Relaxed structures from a DFT study of an adatom of F on free-standing monolayer 1T-PtS2

They can include metastable forms and reference structures, such as a clean host or a free molecule. Learned potentials proposed many of the starting structures, and made any amorphous part.

A slab (FPt25S50, charge +2, net moment 1 μB), relaxed in r2SCAN+rVV10:
76
Lattice="17.6178 0 0 -8.8089 15.2574 0 0 0 18" pbc="T T F"
S 10.574 4.061 7.047
S 5.286 7.123 7.046
S 8.812 7.119 7.047
S 12.342 7.122 7.047
S 3.524 10.172 7.044
S 7.046 10.171 7.046
S 1.78 1.008 7.069
S 5.276 1.01 7.077
S 8.799 1.013 7.065
S 12.332 1.014 7.07
S 15.844 1.006 7.055
S 0.005 4.086 7.055
S 3.521 4.063 7.076
S 7.043 4.065 7.061
S 14.107 4.062 7.056
S -1.758 7.124 7.07
S 1.759 7.12 7.056
S -3.524 10.184 7.065
S 0.001 10.178 7.069
S 10.573 10.178 7.061
S -5.283 13.237 7.077
S -1.769 13.228 7.058
S 1.758 13.221 7.068
S 5.285 13.227 7.056
S 8.813 13.23 7.076
Pt 3.527 -0.001 8.338
Pt 1.793 3.071 8.336
Pt 5.295 3.052 8.316
Pt 8.809 3.054 8.308
Pt 12.33 3.056 8.298
Pt 15.829 3.068 8.323
Pt 0.002 6.114 8.314
Pt 3.533 6.117 8.303
Pt 7.046 6.106 8.298
Pt 10.58 6.098 8.299
Pt 14.09 6.104 8.298
Pt -5.286 9.154 8.308
Pt -1.758 9.161 8.301
Pt 1.767 9.155 8.297
Pt 5.286 9.155 8.292
Pt 8.807 9.155 8.298
Pt -7.042 12.199 8.316
Pt -3.521 12.218 8.322
Pt -0.012 12.214 8.298
Pt 3.527 12.203 8.297
Pt 7.041 12.192 8.303
Pt 8.808 15.222 8.336
Pt -1.77 15.251 8.322
Pt 1.759 15.252 8.301
Pt 5.278 15.252 8.314
S -0.001 2.036 9.364
S 7.052 2.039 9.548
S 10.577 2.037 9.547
S 8.813 5.093 9.531
S -3.522 8.132 9.547
S 3.533 8.143 9.543
S 7.046 8.139 9.544
S 10.568 8.131 9.532
S -5.286 11.184 9.548
S 1.761 11.19 9.544
S 5.286 11.179 9.543
S 3.542 2.042 9.587
S 14.078 2.037 9.567
S -1.772 5.1 9.567
S 1.774 5.111 9.566
S 5.292 5.095 9.553
S 12.331 5.088 9.553
S 0.005 8.143 9.551
S -1.765 11.19 9.56
S 8.805 11.179 9.553
S -7.044 14.222 9.587
S -3.528 14.244 9.583
S -0.001 14.244 9.56
S 3.522 14.235 9.55
S 7.033 14.218 9.566
F -0.013 2.042 10.956

A slab (FPt25S50, charge +1), relaxed in r2SCAN+rVV10:
76
Lattice="17.6178 0 0 -8.8089 15.2574 0 0 0 18" pbc="T T F"
S 8.809 7.121 7.04
S 1.779 1.008 7.065
S 5.285 1.01 7.075
S 8.809 1.009 7.07
S 12.332 1.009 7.074
S 15.837 1.006 7.064
S 0.001 4.091 7.064
S 3.516 4.064 7.072
S 7.044 4.063 7.052
S 10.573 4.064 7.051
S 14.102 4.065 7.07
S -1.755 7.126 7.074
S 1.755 7.125 7.074
S 5.279 7.121 7.052
S 12.338 7.121 7.051
S -3.516 10.177 7.07
S 0 10.176 7.082
S 3.516 10.177 7.07
S 7.044 10.178 7.053
S 10.574 10.178 7.053
S -5.278 13.228 7.075
S -1.759 13.222 7.082
S 1.759 13.222 7.082
S 5.278 13.228 7.075
S 8.809 13.233 7.072
Pt 7.05 0 8.323
Pt 10.568 -0.001 8.323
Pt 1.792 3.07 8.334
Pt 5.295 3.054 8.309
Pt 8.809 3.052 8.301
Pt 12.323 3.054 8.307
Pt 15.826 3.07 8.332
Pt 0 6.115 8.329
Pt 3.53 6.111 8.308
Pt 7.05 6.105 8.291
Pt 10.568 6.105 8.29
Pt 14.087 6.111 8.307
Pt -5.286 9.155 8.301
Pt -1.762 9.158 8.322
Pt 1.762 9.158 8.322
Pt 5.286 9.155 8.302
Pt 8.809 9.152 8.291
Pt -3.521 12.205 8.323
Pt 0 12.207 8.329
Pt 3.521 12.205 8.323
Pt 7.044 12.197 8.309
Pt 10.574 12.197 8.309
Pt 8.809 15.223 8.334
Pt -5.276 15.253 8.33
Pt 5.275 15.252 8.33
S 0.001 2.034 9.362
S 5.297 5.093 9.55
S 8.809 5.092 9.537
S 12.321 5.093 9.548
S 7.052 8.135 9.537
S 10.566 8.135 9.537
S 3.544 2.039 9.577
S 7.049 2.045 9.554
S 10.569 2.045 9.553
S 14.073 2.04 9.575
S -1.776 5.102 9.575
S 1.776 5.103 9.577
S -3.533 8.134 9.553
S 0 8.14 9.572
S 3.533 8.135 9.553
S -5.293 11.182 9.554
S -1.765 11.187 9.571
S 1.765 11.187 9.571
S 5.293 11.182 9.554
S 8.809 11.176 9.55
S -7.041 14.221 9.578
S -3.522 14.24 9.573
S 0 14.245 9.572
S 3.521 14.24 9.573
S 7.04 14.221 9.577
F -0.002 2.035 10.96

A slab (FPt25S50, net moment 1 μB), relaxed in r2SCAN+rVV10:
76
Lattice="17.6178 0 0 -8.8089 15.2574 0 0 0 18" pbc="T T F"
S 8.806 1.016 7.047
S 3.615 4.122 6.976
S 7.067 4.075 7.027
S 10.575 4.074 7.046
S 5.3 7.134 7.026
S 8.825 7.129 7.04
S 3.52 10.17 7.045
S 7.053 10.172 7.041
S 1.727 1.026 7.12
S 5.271 1.013 7.051
S 12.333 1.011 7.069
S 15.841 1.011 7.123
S -0.012 4.035 7.123
S 14.119 4.056 7.095
S -1.762 7.109 7.079
S 1.749 7.111 7.052
S 12.346 7.117 7.065
S -3.524 10.172 7.063
S -0.008 10.167 7.056
S 10.575 10.185 7.062
S -5.295 13.23 7.075
S -1.77 13.22 7.055
S 1.754 13.22 7.053
S 5.278 13.229 7.066
S 8.81 13.252 7.089
Pt 3.518 0.007 8.322
Pt 7.041 0.001 8.294
Pt 12.324 3.049 8.306
Pt 1.797 3.073 8.3
Pt 5.298 3.064 8.271
Pt 8.81 3.053 8.289
Pt -3.521 6.099 8.327
Pt 0.002 6.095 8.325
Pt 3.54 6.108 8.271
Pt 7.057 6.109 8.275
Pt 10.574 6.105 8.297
Pt 1.759 9.149 8.294
Pt -5.284 9.156 8.307
Pt -1.763 9.152 8.309
Pt 5.287 9.155 8.286
Pt 8.812 9.157 8.294
Pt -7.05 12.211 8.321
Pt -3.527 12.207 8.308
Pt -0.006 12.203 8.299
Pt 3.515 12.2 8.299
Pt 7.04 12.201 8.3
Pt 5.265 15.247 8.34
Pt 1.752 15.254 8.301
Pt 15.839 3.034 8.388
Pt 8.785 15.253 8.383
S 7.043 2.04 9.532
S 10.56 2.034 9.542
S 3.545 2.062 9.537
S 1.796 5.091 9.538
S 5.301 5.096 9.517
S 8.807 5.089 9.531
S 3.526 8.133 9.531
S 7.048 8.137 9.529
S 10.568 8.138 9.546
S -1.764 11.189 9.549
S 1.756 11.181 9.54
S 5.28 11.181 9.538
S -3.52 14.244 9.55
S -0.01 14.24 9.541
S 14.039 2.027 9.591
S -1.761 5.095 9.596
S 12.322 5.082 9.557
S -3.527 8.139 9.558
S 0.005 8.14 9.551
S -5.287 11.187 9.555
S 8.799 11.183 9.551
S -7.039 14.237 9.591
S 3.497 14.225 9.559
S 7.015 14.195 9.587
S -0.107 1.972 9.682
F 16.611 1.448 11.024

A slab (FPt25S50, net moment 1 μB), relaxed in r2SCAN+rVV10:
76
Lattice="17.6178 0 0 -8.8089 15.2574 0 0 0 18" pbc="T T F"
S 7.13 4.117 6.976
S 10.585 4.07 7.026
S 14.093 4.07 7.049
S 8.817 7.132 7.026
S 12.344 7.127 7.044
S 10.571 10.17 7.049
S 1.74 1.005 7.132
S 5.243 1.021 7.128
S 8.788 1.006 7.056
S 12.324 1.01 7.053
S 15.851 1.005 7.078
S 3.505 4.03 7.128
S 0.017 4.053 7.102
S -1.754 7.114 7.074
S 1.755 7.105 7.087
S 5.265 7.108 7.056
S -3.524 10.181 7.074
S -0.007 10.168 7.076
S 3.508 10.163 7.066
S 7.036 10.167 7.053
S -5.291 13.246 7.102
S -1.778 13.224 7.087
S 1.747 13.214 7.066
S 5.271 13.215 7.064
S 8.796 13.224 7.078
Pt 7.035 0.003 8.331
Pt 12.327 3.049 8.291
Pt 15.841 3.045 8.312
Pt 5.315 3.068 8.305
Pt 8.815 3.06 8.271
Pt -0.004 6.095 8.335
Pt 3.52 6.091 8.331
Pt 7.057 6.104 8.271
Pt 10.575 6.105 8.274
Pt 14.091 6.101 8.303
Pt 1.754 9.147 8.32
Pt 5.276 9.145 8.3
Pt -1.767 9.151 8.319
Pt 8.804 9.151 8.291
Pt 12.329 9.153 8.303
Pt -3.533 12.207 8.335
Pt -0.01 12.203 8.32
Pt 3.51 12.198 8.31
Pt 7.032 12.195 8.31
Pt 10.558 12.196 8.312
Pt 5.268 15.249 8.31
Pt 1.749 15.254 8.3
Pt 1.738 3.03 8.393
Pt -5.316 15.248 8.393
Pt 8.783 15.242 8.351
S 10.559 2.037 9.534
S 14.076 2.031 9.548
S 7.063 2.06 9.541
S 5.315 5.087 9.541
S 8.818 5.091 9.515
S 12.323 5.084 9.533
S 7.044 8.126 9.534
S 10.565 8.13 9.533
S 8.797 11.174 9.548
S -0.062 2.026 9.598
S -1.78 5.077 9.563
S 1.758 5.09 9.602
S -3.533 8.132 9.555
S -0.009 8.133 9.569
S 3.523 8.134 9.559
S -5.302 11.177 9.563
S -1.77 11.183 9.569
S 1.754 11.184 9.561
S 5.273 11.175 9.55
S -7.086 14.191 9.598
S -3.522 14.234 9.602
S -0.003 14.242 9.559
S 3.506 14.237 9.55
S 7.013 14.22 9.571
S 3.408 1.968 9.69
F 2.499 1.441 11.024

A slab (FPt25S50, net moment 1 μB), relaxed in r2SCAN+rVV10:
76
Lattice="17.6178 0 0 -8.8089 15.2574 0 0 0 18" pbc="T T F"
S 8.796 1.023 7.048
S 7.025 4.083 7.046
S 10.534 4.084 7.022
S 13.988 4.131 6.97
S 8.775 7.14 7.039
S 12.301 7.146 7.022
S -3.535 10.181 7.048
S 10.548 10.184 7.046
S 1.762 1.018 7.13
S 5.268 1.018 7.075
S 12.332 1.019 7.051
S 15.877 1.033 7.124
S -0.003 4.043 7.124
S 3.483 4.065 7.099
S -1.763 7.121 7.051
S 1.747 7.118 7.083
S 5.255 7.128 7.07
S -0.007 10.176 7.061
S 3.509 10.181 7.071
S 7.026 10.195 7.07
S -5.294 13.238 7.075
S -1.77 13.228 7.06
S 1.755 13.228 7.061
S 5.28 13.238 7.083
S 8.792 13.261 7.099
Pt 7.042 0.005 8.306
Pt 10.562 0.01 8.295
Pt 14.084 0.016 8.326
Pt 5.278 3.058 8.309
Pt 8.792 3.062 8.287
Pt 12.304 3.073 8.266
Pt 15.805 3.082 8.299
Pt -0.019 6.104 8.326
Pt 3.505 6.108 8.331
Pt 7.028 6.114 8.299
Pt 10.544 6.119 8.27
Pt 14.062 6.118 8.266
Pt -1.775 9.158 8.296
Pt 1.747 9.16 8.316
Pt 5.268 9.165 8.315
Pt 8.79 9.167 8.299
Pt 12.315 9.164 8.287
Pt -3.53 12.209 8.306
Pt -0.009 12.212 8.305
Pt 3.512 12.216 8.316
Pt 7.034 12.22 8.331
Pt 10.561 12.21 8.309
Pt -5.281 15.255 8.349
Pt 0.009 0.004 8.392
Pt 1.763 3.042 8.392
S 7.044 2.044 9.544
S 10.56 2.051 9.529
S 14.056 2.074 9.535
S -1.815 5.1 9.535
S 8.796 5.098 9.528
S 12.301 5.105 9.51
S -3.543 8.139 9.529
S 10.555 8.143 9.528
S -5.295 11.188 9.544
S -1.772 11.188 9.546
S -0.004 14.25 9.545
S 3.564 2.038 9.597
S 1.744 5.104 9.599
S 5.281 5.091 9.56
S -0.022 8.147 9.554
S 3.51 8.147 9.565
S 7.035 8.145 9.551
S 1.748 11.197 9.556
S 5.271 11.196 9.564
S 8.803 11.191 9.56
S -7.03 14.204 9.597
S -3.51 14.233 9.567
S 7.023 14.248 9.599
S 3.504 14.256 9.554
S 0.092 1.981 9.688
F 0.994 1.462 11.03

A slab (FPt25S50, charge +1), relaxed in HSE06:
76
Lattice="17.6268 0 0 -8.8134 15.2653 0 0 0 18" pbc="T T F"
S 1.777 1.009 7.089
S 5.288 1.009 7.096
S 8.814 1.007 7.091
S 12.339 1.008 7.097
S 15.849 1.01 7.091
S -0.001 4.088 7.09
S 3.516 4.065 7.092
S 7.048 4.064 7.069
S 10.579 4.064 7.069
S 14.112 4.065 7.093
S -1.754 7.128 7.096
S 1.754 7.128 7.096
S 5.281 7.125 7.069
S 8.813 7.124 7.055
S 12.346 7.125 7.069
S -3.516 10.182 7.091
S 0 10.181 7.105
S 3.516 10.183 7.091
S 7.046 10.183 7.07
S 10.581 10.183 7.069
S -5.28 13.235 7.096
S -1.759 13.228 7.105
S 1.76 13.228 7.106
S 5.28 13.236 7.097
S 8.813 13.241 7.093
Pt 7.054 -0.001 8.324
Pt 10.573 -0.001 8.324
Pt 1.795 3.072 8.335
Pt 5.299 3.056 8.306
Pt 8.814 3.054 8.299
Pt 12.328 3.056 8.307
Pt 15.832 3.072 8.336
Pt 0 6.117 8.331
Pt 3.533 6.114 8.306
Pt 7.054 6.108 8.285
Pt 10.573 6.108 8.285
Pt 14.094 6.114 8.307
Pt -5.288 9.159 8.299
Pt -1.763 9.162 8.324
Pt 1.763 9.163 8.324
Pt 5.288 9.159 8.299
Pt 8.813 9.156 8.286
Pt -3.523 12.21 8.324
Pt 0 12.212 8.332
Pt 3.523 12.211 8.324
Pt 7.048 12.202 8.307
Pt 10.579 12.202 8.307
Pt 8.814 15.228 8.336
Pt -5.279 15.26 8.33
Pt 5.279 15.261 8.332
S 0.001 2.036 9.365
S 7.054 2.047 9.532
S 10.573 2.047 9.532
S 5.301 5.096 9.525
S 8.813 5.096 9.512
S 12.325 5.096 9.525
S -3.537 8.138 9.532
S 3.537 8.138 9.532
S 7.057 8.138 9.512
S 10.57 8.138 9.512
S -5.296 11.186 9.532
S 5.297 11.186 9.532
S 8.814 11.179 9.526
S 3.548 2.042 9.555
S 14.079 2.043 9.557
S -1.78 5.105 9.556
S 1.78 5.104 9.555
S 0 8.144 9.553
S -1.767 11.192 9.553
S 1.767 11.192 9.553
S -7.045 14.225 9.555
S -3.524 14.247 9.553
S 3.524 14.247 9.554
S 7.046 14.226 9.556
S 0 14.252 9.553
F 0.006 2.035 10.945

A slab (FPt25S50, charge -1), relaxed in r2SCAN+rVV10:
76
Lattice="17.6178 0 0 -8.8089 15.2574 0 0 0 18" pbc="T T F"
S 5.273 1.015 7.14
S 8.808 1.021 7.124
S 12.335 1.021 7.125
S 15.871 1.016 7.141
S 0.009 4.058 7.141
S 3.516 4.059 7.14
S 7.094 4.095 7.091
S 10.572 4.069 7.127
S 14.05 4.095 7.092
S -1.763 7.117 7.124
S 1.762 7.118 7.123
S 5.289 7.117 7.123
S 8.81 7.12 7.126
S 12.333 7.12 7.127
S 10.572 10.118 7.09
S -3.527 10.172 7.124
S 0 10.172 7.116
S 3.525 10.172 7.116
S 7.052 10.172 7.123
S -5.289 13.237 7.14
S -1.763 13.225 7.122
S 1.763 13.224 7.116
S 5.288 13.225 7.123
S 8.815 13.237 7.14
S 1.763 1.018 7.177
Pt 0.004 0.002 8.407
Pt 3.522 0.002 8.405
Pt 7.044 0.001 8.37
Pt 10.572 0.001 8.365
Pt 14.099 0.001 8.371
Pt -1.754 3.048 8.357
Pt 1.763 3.049 8.406
Pt 5.28 3.048 8.354
Pt 8.81 3.053 8.37
Pt 12.333 3.053 8.37
Pt -3.524 6.103 8.37
Pt 0.002 6.1 8.371
Pt 3.523 6.1 8.37
Pt 7.049 6.103 8.369
Pt 10.572 6.103 8.37
Pt -5.285 9.154 8.369
Pt -1.761 9.155 8.365
Pt 1.763 9.154 8.363
Pt 5.286 9.155 8.364
Pt 8.81 9.154 8.369
Pt -7.046 12.214 8.354
Pt -3.525 12.209 8.37
Pt 0 12.207 8.363
Pt 3.525 12.207 8.363
Pt 7.051 12.209 8.37
S -0.009 2.041 9.647
S 3.536 2.041 9.647
S 7.041 2.04 9.605
S 10.571 2.026 9.622
S 14.102 2.039 9.607
S -1.761 5.078 9.607
S 1.763 5.096 9.626
S 5.287 5.078 9.605
S 8.808 5.085 9.613
S 12.335 5.085 9.614
S -3.515 8.143 9.622
S 0.002 8.141 9.61
S 3.524 8.141 9.61
S 7.04 8.142 9.621
S 10.571 8.14 9.613
S -5.292 11.193 9.605
S -1.758 11.189 9.61
S 1.763 11.189 9.607
S 5.284 11.189 9.61
S 8.818 11.193 9.605
S -7.045 14.229 9.647
S -3.515 14.236 9.626
S 0.003 14.239 9.61
S 3.522 14.238 9.61
S 7.04 14.236 9.627
F 1.771 1.018 10.91

A slab (FPt25S50, charge -1), relaxed in HSE06:
76
Lattice="17.6268 0 0 -8.8134 15.2653 0 0 0 18" pbc="T T F"
S 8.813 1.022 7.146
S 12.34 1.023 7.147
S 7.098 4.098 7.115
S 14.06 4.095 7.121
S -1.766 7.121 7.148
S 1.762 7.122 7.143
S 5.292 7.121 7.146
S 10.576 10.125 7.117
S -3.53 10.176 7.147
S -0.001 10.177 7.137
S 3.526 10.177 7.137
S 7.056 10.176 7.147
S -1.765 13.231 7.143
S 1.763 13.231 7.137
S 5.29 13.232 7.144
S 1.762 1.018 7.195
S 5.275 1.016 7.16
S 15.877 1.016 7.162
S 0.008 4.061 7.162
S 3.516 4.06 7.161
S 10.577 4.072 7.153
S 8.815 7.124 7.153
S 12.338 7.123 7.153
S -5.293 13.242 7.161
S 8.818 13.243 7.162
Pt 0.003 0.002 8.405
Pt 3.523 0.001 8.404
Pt 7.047 0.001 8.37
Pt 10.576 0.001 8.367
Pt 14.105 0.001 8.372
Pt -1.756 3.049 8.359
Pt 5.28 3.049 8.355
Pt 1.763 3.05 8.405
Pt 8.814 3.055 8.373
Pt 12.339 3.054 8.375
Pt -3.526 6.106 8.375
Pt 0.001 6.103 8.372
Pt 3.524 6.103 8.371
Pt 7.052 6.106 8.373
Pt 10.576 6.106 8.376
Pt -5.289 9.158 8.374
Pt -1.763 9.159 8.367
Pt 1.763 9.159 8.363
Pt 5.288 9.159 8.366
Pt 8.814 9.159 8.374
Pt -7.051 12.222 8.357
Pt -3.528 12.215 8.371
Pt -0.001 12.213 8.363
Pt 3.526 12.213 8.363
Pt 7.053 12.215 8.371
S -0.01 2.041 9.625
S 3.533 2.039 9.626
S 7.043 2.039 9.586
S 10.576 2.025 9.605
S 14.109 2.038 9.59
S -1.761 5.081 9.59
S 1.763 5.098 9.606
S 5.287 5.08 9.586
S 8.811 5.087 9.598
S 12.341 5.087 9.599
S -3.516 8.147 9.605
S 0.002 8.145 9.59
S 3.524 8.145 9.589
S 7.041 8.147 9.605
S 10.576 8.145 9.598
S -5.294 11.2 9.587
S -1.759 11.195 9.59
S 1.763 11.195 9.587
S 5.285 11.194 9.59
S 8.819 11.2 9.588
S -7.05 14.238 9.625
S -3.517 14.243 9.604
S 0.002 14.245 9.59
S 3.523 14.245 9.59
S 7.043 14.243 9.606
F 1.787 1.013 10.885

A slab (FPt25S50, charge -2, net moment 1 μB), relaxed in r2SCAN+rVV10:
76
Lattice="17.6178 0 0 -8.8089 15.2574 0 0 0 18" pbc="T T F"
S 1.755 1.001 7.113
S 5.328 1.041 7.065
S 8.81 1.014 7.106
S 12.293 1.04 7.062
S 15.869 1.002 7.111
S 0.003 4.064 7.086
S 3.53 4.06 7.091
S 7.048 4.069 7.107
S 10.575 4.07 7.105
S 14.094 4.061 7.087
S -1.733 7.133 7.06
S 1.728 7.14 7.052
S 5.297 7.12 7.091
S 8.811 7.072 7.064
S 12.33 7.125 7.081
S 0.004 10.141 7.06
S -3.524 10.173 7.082
S 3.53 10.172 7.085
S 7.058 10.187 7.111
S 10.565 10.187 7.111
S -5.301 13.222 7.112
S -1.766 13.224 7.083
S 1.768 13.228 7.087
S 5.305 13.221 7.111
S 8.811 13.223 7.152
Pt -1.758 3.049 8.336
Pt 1.764 3.048 8.338
Pt 5.287 3.055 8.345
Pt 8.812 3.051 8.347
Pt 12.337 3.055 8.341
Pt 0.005 6.103 8.321
Pt 3.534 6.098 8.33
Pt 7.046 6.101 8.344
Pt 10.581 6.103 8.342
Pt 14.087 6.098 8.326
Pt -5.285 9.156 8.334
Pt -1.758 9.153 8.32
Pt 1.765 9.151 8.321
Pt 5.29 9.156 8.337
Pt 8.812 9.16 8.329
Pt -3.524 12.206 8.335
Pt 0.001 12.216 8.327
Pt 3.529 12.205 8.335
Pt -1.756 15.25 8.343
Pt -5.289 15.253 8.331
Pt 1.762 15.253 8.342
Pt 5.294 15.253 8.327
Pt -7.048 12.207 8.382
Pt 7.052 12.207 8.381
Pt -8.807 15.254 8.382
S 0.001 2.045 9.597
S 3.525 2.027 9.578
S 7.051 2.037 9.593
S 10.574 2.033 9.591
S 14.099 2.028 9.575
S -1.756 5.09 9.568
S 1.762 5.09 9.569
S 5.318 5.068 9.623
S 8.809 5.083 9.593
S 12.321 5.074 9.612
S -3.517 8.135 9.565
S 0.004 8.136 9.562
S 3.521 8.136 9.569
S 7.055 8.14 9.577
S 10.57 8.141 9.575
S -5.273 11.182 9.596
S -1.756 11.185 9.565
S 1.761 11.183 9.568
S 5.277 11.183 9.596
S 8.81 11.174 9.623
S -7.034 14.247 9.625
S -3.527 14.24 9.577
S 3.532 14.24 9.575
S 7.036 14.247 9.624
S 0.005 14.258 9.614
F 8.81 13.226 10.948

A slab (FPt25S50, charge +1), relaxed in HSE06:
76
Lattice="17.6268 0 0 -8.8134 15.2653 0 0 0 18" pbc="T T F"
S 8.796 7.114 7.047
S 1.756 1 7.095
S 5.267 0.996 7.092
S 8.795 0.996 7.085
S 12.321 0.997 7.095
S 15.83 0.998 7.094
S -0.019 4.075 7.095
S 3.492 4.052 7.09
S 7.028 4.052 7.06
S 10.562 4.053 7.063
S 14.095 4.054 7.093
S -1.772 7.117 7.096
S 1.733 7.116 7.093
S 5.261 7.114 7.06
S 12.329 7.114 7.065
S -3.534 10.172 7.088
S -0.019 10.17 7.102
S 3.497 10.172 7.085
S 7.028 10.173 7.063
S 10.563 10.173 7.065
S -5.299 13.225 7.096
S -1.778 13.217 7.102
S 1.741 13.217 7.102
S 5.261 13.225 7.095
S 8.795 13.233 7.092
Pt 5.28 3.045 8.3
Pt 8.794 3.043 8.291
Pt 12.309 3.045 8.304
Pt 1.776 3.061 8.34
Pt 15.812 3.06 8.34
Pt -0.019 6.106 8.332
Pt 3.514 6.103 8.3
Pt 7.035 6.097 8.275
Pt 10.555 6.097 8.279
Pt 14.075 6.104 8.305
Pt 5.27 9.148 8.291
Pt 8.795 9.145 8.279
Pt 12.32 9.148 8.295
Pt -1.781 9.152 8.322
Pt 1.744 9.151 8.319
Pt -3.541 12.2 8.322
Pt -0.019 12.201 8.329
Pt 3.504 12.199 8.32
Pt 7.029 12.191 8.304
Pt 10.561 12.191 8.305
Pt -5.298 15.249 8.332
Pt 5.259 15.248 8.333
Pt 8.793 15.216 8.34
Pt -1.779 15.254 8.319
Pt 1.74 15.253 8.32
S -0.021 2.023 9.372
S 7.035 2.038 9.525
S 10.552 2.037 9.527
S 5.283 5.086 9.517
S 8.793 5.085 9.503
S 12.305 5.086 9.522
S -3.556 8.128 9.53
S 3.52 8.127 9.525
S 7.038 8.126 9.503
S 10.551 8.127 9.506
S -5.315 11.175 9.53
S 1.748 11.181 9.549
S 5.278 11.173 9.527
S 8.794 11.166 9.522
S -0.019 14.242 9.549
S 3.533 2.032 9.556
S 14.057 2.031 9.557
S -1.799 5.095 9.558
S 1.764 5.097 9.556
S -0.018 8.134 9.551
S -1.785 11.182 9.55
S -7.063 14.213 9.557
S -3.541 14.236 9.551
S 3.503 14.235 9.551
S 7.024 14.211 9.557
F -0.031 2.018 10.953

A slab (FPt25S50, net moment 1 μB), relaxed in HSE06:
76
Lattice="17.6268 0 0 -8.8134 15.2653 0 0 0 18" pbc="T T F"
S 7.154 4.13 6.965
S 10.597 4.075 7.024
S 8.827 7.14 7.024
S 12.356 7.134 7.046
S 8.789 1.004 7.063
S 12.329 1.009 7.057
S 15.858 1.004 7.09
S 0.024 4.05 7.121
S 14.104 4.072 7.055
S -1.75 7.118 7.085
S 1.755 7.106 7.102
S 5.264 7.109 7.064
S -3.524 10.191 7.085
S -0.007 10.172 7.087
S 3.507 10.166 7.074
S 7.039 10.173 7.057
S 10.579 10.178 7.056
S -1.782 13.232 7.103
S 1.745 13.219 7.074
S 5.272 13.22 7.071
S 8.799 13.231 7.09
S -5.293 13.261 7.121
S 1.737 1.002 7.16
S 5.233 1.018 7.158
S 3.498 4.022 7.158
Pt 8.827 3.065 8.249
Pt 7.068 6.112 8.249
Pt 7.037 0.005 8.325
Pt 15.846 3.045 8.303
Pt 5.331 3.077 8.289
Pt 12.334 3.051 8.273
Pt -0.003 6.096 8.33
Pt 3.523 6.091 8.325
Pt 10.584 6.111 8.252
Pt 14.1 6.104 8.288
Pt 5.278 9.148 8.286
Pt -1.768 9.156 8.309
Pt 1.755 9.15 8.311
Pt 8.809 9.156 8.273
Pt 12.337 9.159 8.288
Pt -3.535 12.214 8.33
Pt -0.011 12.209 8.311
Pt 3.51 12.203 8.297
Pt 7.032 12.199 8.297
Pt 10.561 12.201 8.304
Pt 8.779 15.245 8.348
Pt 1.748 15.262 8.285
Pt 5.267 15.255 8.297
Pt 1.729 3.025 8.406
Pt -5.329 15.25 8.406
S 10.568 2.039 9.496
S 14.079 2.03 9.514
S 7.078 2.069 9.503
S -1.784 5.078 9.534
S 5.331 5.094 9.503
S 8.829 5.097 9.471
S 12.329 5.087 9.493
S -3.536 8.135 9.522
S -0.01 8.137 9.54
S 3.527 8.139 9.527
S 7.05 8.132 9.497
S 10.57 8.134 9.494
S -5.307 11.181 9.534
S -1.771 11.188 9.54
S 1.754 11.189 9.53
S 5.274 11.179 9.516
S 8.798 11.177 9.515
S 3.505 14.243 9.515
S 7.007 14.223 9.541
S -0.001 14.25 9.527
S -0.076 2.019 9.58
S 1.757 5.095 9.582
S -7.103 14.19 9.58
S -3.522 14.239 9.582
S 3.373 1.947 9.715
F 2.518 1.452 11.035

A slab (FPt25S50, net moment 1 μB), relaxed in HSE06:
76
Lattice="17.6268 0 0 -8.8134 15.2653 0 0 0 18" pbc="T T F"
S 8.814 7.078 7.044
S 7.044 10.131 7.023
S 10.584 10.131 7.023
S 8.814 13.085 6.963
S 5.277 1.008 7.098
S 8.814 1.001 7.083
S 12.35 1.008 7.098
S 3.495 4.034 7.118
S 7.04 4.038 7.081
S 10.588 4.038 7.081
S 14.131 4.035 7.118
S -1.753 7.11 7.089
S 1.754 7.11 7.088
S 5.287 7.094 7.054
S 12.34 7.094 7.054
S -3.523 10.163 7.054
S 0 10.17 7.068
S 3.523 10.163 7.054
S -5.289 13.232 7.06
S -1.762 13.225 7.07
S 1.763 13.225 7.07
S 5.29 13.232 7.06
S 1.736 1.04 7.151
S 15.892 1.041 7.151
S 0 4.076 7.158
Pt 7.054 12.169 8.247
Pt 10.573 12.169 8.247
Pt 5.282 3.035 8.326
Pt 8.814 3.033 8.305
Pt 12.345 3.035 8.326
Pt 0 6.12 8.347
Pt 3.527 6.099 8.302
Pt 7.05 6.082 8.286
Pt 10.577 6.082 8.286
Pt 14.1 6.099 8.302
Pt 5.288 9.138 8.271
Pt 8.814 9.124 8.251
Pt 12.339 9.138 8.271
Pt -1.764 9.156 8.294
Pt 1.764 9.156 8.294
Pt -3.53 12.2 8.282
Pt 0 12.204 8.293
Pt 3.53 12.2 8.282
Pt -5.299 15.249 8.32
Pt 5.3 15.25 8.32
Pt 8.814 15.192 8.281
Pt -1.766 15.251 8.307
Pt 1.766 15.251 8.307
Pt -1.755 3.07 8.403
Pt 1.755 3.07 8.403
S 7.052 2.02 9.535
S 10.575 2.02 9.535
S 5.291 5.085 9.531
S 8.814 5.075 9.518
S 12.336 5.085 9.532
S -3.532 8.138 9.513
S 3.532 8.137 9.513
S 7.054 8.124 9.492
S 10.573 8.124 9.492
S 0 8.166 9.539
S -5.295 11.174 9.494
S -1.769 11.189 9.512
S 1.769 11.189 9.512
S 5.295 11.174 9.494
S 8.814 11.152 9.469
S -7.067 14.183 9.498
S -3.529 14.222 9.523
S 0 14.232 9.525
S 3.529 14.222 9.523
S 7.067 14.183 9.498
S 3.534 2.011 9.578
S 14.093 2.011 9.578
S -1.786 5.136 9.579
S 1.787 5.136 9.579
S 0 2.181 9.709
F 0.002 3.159 11.037
